Relaxed crystal structures

Li5AsSe4Br2 (Amm2), relaxed in HSE06:
{"group": "Amm2", "cell": {"a": 7.685, "b": 11.214, "c": 6.317}, "sites": [["Li", "2a", 0, 0, 0], ["Li", "8f", 0.2543, 0.1931, 0.4947], ["As", "2b", 0.5, 0, 0.9443], ["Se", "4c", 0.2537, 0, 0.731], ["Se", "4e", 0.5, 0.169, 0.1601], ["Br", "4d", 0, 0.1736, 0.2412]]}

SbSeBr (Pnma), relaxed in HSE06:
{"group": "Pnma", "cell": {"a": 8.465, "b": 4.028, "c": 11.276}, "sites": [["Sb", "4c", 0.0981, 0.25, 0.1304], ["Se", "4c", 0.8212, 0.25, 0.029], ["Br", "4c", 0.5487, 0.25, 0.7858]]}

InSeBr (R3m), relaxed in HSE06:
{"group": "R3m", "cell": {"a": 3.968, "c": 21.361}, "sites": [["In", "3a", 0, 0, 0], ["Se", "3a", 0, 0, 0.2724], ["Br", "3a", 0, 0, 0.7512]]}

LiHgSeBr (Pmm2), relaxed in HSE06:
{"group": "Pmm2", "cell": {"a": 4.312, "b": 12.796, "c": 6.051}, "sites": [["Hg", "1a", 0, 0, 0], ["Se", "1c", 0.5, 0, 0.2685], ["Hg", "2h", 0.5, 0.1513, 0.5581], ["Se", "2g", 0, 0.1814, 0.793], ["Li", "2g", 0, 0.3463, 0.0459], ["Br", "2h", 0.5, 0.344, 0.2749], ["Li", "1d", 0.5, 0.5, 0.5407], ["Br", "1b", 0, 0.5, 0.7768]]}

In2AsSeBr (Pmn21), relaxed in HSE06:
{"group": "Pmn2_1", "cell": {"a": 4.236, "b": 13.023, "c": 6.02}, "sites": [["In", "2a", 0, 0.0854, 0], ["As", "2a", 0, 0.9172, 0.7576], ["In", "2a", 0, 0.7526, 0.0128], ["Se", "2a", 0, 0.2583, 0.777], ["Br", "2a", 0, 0.5986, 0.7717]]}

Ga2AsSeBr (Pmn21), relaxed in HSE06:
{"group": "Pmn2_1", "cell": {"a": 3.954, "b": 12.776, "c": 5.637}, "sites": [["Ga", "2a", 0, 0.0794, 0], ["As", "2a", 0, 0.9209, 0.7553], ["Ga", "2a", 0, 0.7658, 0.0118], ["Se", "2a", 0, 0.2424, 0.7761], ["Br", "2a", 0, 0.6134, 0.7969]]}

Ga2SbSeBr (Pmn21), relaxed in HSE06:
{"group": "Pmn2_1", "cell": {"a": 4.121, "b": 12.983, "c": 5.93}, "sites": [["Ga", "2a", 0, 0.0897, 0], ["Sb", "2a", 0, 0.9155, 0.7695], ["Ga", "2a", 0, 0.7554, 0.0442], ["Se", "2a", 0, 0.2502, 0.7889], ["Br", "2a", 0, 0.6042, 0.8436]]}

Ga3SbSe2Br2 (Imm2), relaxed in HSE06:
{"group": "Imm2", "cell": {"a": 4.05, "b": 22.542, "c": 5.822}, "sites": [["Ga", "2a", 0, 0, 0], ["Sb", "2b", 0, 0.5, 0.778], ["Ga", "4d", 0, 0.4058, 0.0436], ["Se", "4d", 0, 0.0943, 0.7972], ["Br", "4d", 0, 0.3172, 0.8512]]}

Ga3SbSe2Br2 (Imm2), relaxed in r2SCAN:
{"group": "Imm2", "cell": {"a": 4.03, "b": 20.628, "c": 5.783}, "sites": [["Ga", "2a", 0, 0, 0], ["Sb", "2b", 0, 0.5, 0.7799], ["Ga", "4d", 0, 0.3968, 0.0442], ["Se", "4d", 0, 0.1039, 0.8004], ["Br", "4d", 0, 0.3018, 0.8385]]}

In2AsSeBr (Cmc21), relaxed in HSE06:
{"group": "Cmc2_1", "cell": {"a": 4.214, "b": 23.051, "c": 6.939}, "sites": [["In", "4a", 0, 0.0557, 0], ["As", "4a", 0, 0.0521, 0.38], ["In", "4a", 0, 0.6083, 0.5076], ["Se", "4a", 0, 0.6166, 0.8888], ["Br", "4a", 0, 0.7092, 0.3856]]}

In2AsSeBr (P3m1), relaxed in HSE06:
{"group": "P3m1", "cell": {"a": 4.152, "c": 10.193}, "sites": [["Se", "1b", "1/3", "2/3", 0], ["In", "1a", 0, 0, 0.1137], ["As", "1a", 0, 0, 0.367], ["In", "1b", "1/3", "2/3", 0.4715], ["Br", "1c", "2/3", "1/3", 0.6492]]}
